Relaxed crystal structures

Li3PO4 (Pmn21), relaxed in r2SCAN:
{"group": "Pmn2_1", "cell": {"a": 6.087, "b": 5.212, "c": 4.83}, "sites": [["Li", "4b", 0.2473, 0.3272, 0.986], ["Li", "2a", 0.5, 0.8419, 0.9851], ["P", "2a", 0, 0.8254, -0.0059], ["O", "4b", 0.2082, 0.6865, 0.8877], ["O", "2a", 0, 0.1065, 0.8922], ["O", "2a", 0.5, 0.1801, 0.8136]]}

Li4OF2 (R-3m), relaxed in r2SCAN:
{"group": "R-3m", "cell": {"a": 3.234, "c": 20.644}, "sites": [["O", "3a", 0, 0, 0], ["Li", "6c", 0, 0, 0.1149], ["Li", "6c", 0, 0, 0.3043], ["F", "6c", 0, 0, 0.2145]]}

Li3PO4 (P-43n), relaxed in r2SCAN:
{"group": "P-43n", "cell": {"a": 5.329}, "sites": [["Li", "6d", 0.25, 0, 0.5], ["P", "2a", 0, 0, 0], ["O", "8e", 0.1675, 0.1675, 0.1675]]}

Li3PO4 (I-42m), relaxed in r2SCAN:
{"group": "I-42m", "cell": {"a": 4.321, "c": 8.19}, "sites": [["P", "2a", 0, 0, 0], ["Li", "2b", 0, 0, 0.5], ["Li", "4d", 0, 0.5, 0.25], ["O", "8i", 0.2064, 0.2064, 0.1092]]}

Li3PO4 (Pnma), relaxed in r2SCAN:
{"group": "Pnma", "cell": {"a": 10.444, "b": 6.092, "c": 4.906}, "sites": [["Li", "8d", 0.1639, 0.5018, 0.3033], ["Li", "4c", 0.424, 0.75, 0.2023], ["P", "4c", 0.4118, 0.25, 0.3089], ["O", "8d", 0.3414, 0.0428, 0.2053], ["O", "4c", 0.051, 0.25, 0.2951], ["O", "4c", 0.0891, 0.75, 0.1241]]}

Li8O(SO4)3 (Fm-3c), relaxed in r2SCAN:
{"group": "Fm-3c", "cell": {"a": 12.741}, "sites": [["O", "8a", 0.25, 0.25, 0.25], ["Li", "64g", 0.1413, 0.1413, 0.1413], ["S", "24c", 0.25, 0, 0], ["O", "96i", 0, 0.1872, 0.0978]]}

Li2SiO3 (Cmc21), relaxed in r2SCAN:
{"group": "Cmc2_1", "cell": {"a": 9.353, "b": 5.364, "c": 4.664}, "sites": [["Li", "8b", 0.1741, 0.3437, 0], ["Si", "4a", 0, 0.1719, 0.4961], ["O", "8b", 0.1452, 0.3099, 0.4128], ["O", "4a", 0, 0.1154, 0.8504]]}

Li2BeO2 (Ibam), relaxed in r2SCAN:
{"group": "Ibam", "cell": {"a": 4.592, "b": 7.63, "c": 4.424}, "sites": [["Be", "4a", 0, 0, 0.25], ["Li", "8g", 0, 0.3076, 0.25], ["O", "8j", 0.1824, 0.1189, 0]]}

Li2BeO2 (P2), relaxed in r2SCAN:
{"group": "P2", "cell": {"a": 4.425, "b": 7.867, "c": 4.533, "beta": 92.66}, "sites": [["Li", "1a", 0, 0, 0], ["Li", "1a", 0, 0.2981, 0], ["Li", "1b", 0, 0.5576, 0.5], ["Li", "1b", 0, 0.9588, 0.5], ["Li", "1c", 0.5, 0.0484, 0], ["Li", "1c", 0.5, 0.4383, 0], ["Li", "1d", 0.5, 0.2112, 0.5], ["Li", "1d", 0.5, 0.792, 0.5], ["Be", "1a", 0, 0.7174, 0], ["Be", "1b", 0, 0.2533, 0.5], ["Be", "1c", 0.5, 0.7289, 0], ["Be", "1d", 0.5, 0.4912, 0.5], ["O", "2e", 0.187, 0.1341, 0.2718], ["O", "2e", 0.2347, 0.8325, 0.8183], ["O", "2e", 0.2548, 0.3826, 0.6715], ["O", "2e", 0.2974, 0.6188, 0.2287]]}

Li4Be3O5 (Imm2), relaxed in r2SCAN:
{"group": "Imm2", "cell": {"a": 2.829, "b": 14.273, "c": 4.385}, "sites": [["O", "2a", 0, 0, 0.745], ["Be", "2b", 0, 0.5, 0.0452], ["O", "4d", 0, 0.4002, 0.8444], ["Li", "4d", 0, 0.08, 0.084], ["Li", "4d", 0, 0.1313, 0.6087], ["O", "4d", 0, 0.2153, -0.0226], ["Be", "4d", 0, 0.2946, 0.6957]]}

Li4Be3O5 (C2), relaxed in r2SCAN:
{"group": "I2", "cell": {"a": 6.871, "b": 4.386, "c": 5.997, "beta": 97.82}, "sites": [["Be", "2a", 0, 0, 0], ["Be", "4c", 0.0961, 0.4709, 0.2815], ["O", "4c", 0.9379, 0.2104, 0.1978], ["O", "4c", 0.1838, 0.7735, 0.1262], ["O", "2b", 0, 0.6299, 0.5], ["Li", "4c", 0.6266, 0.4706, -0.1028], ["Li", "4c", 0.7276, -0.0599, 0.1572]]}
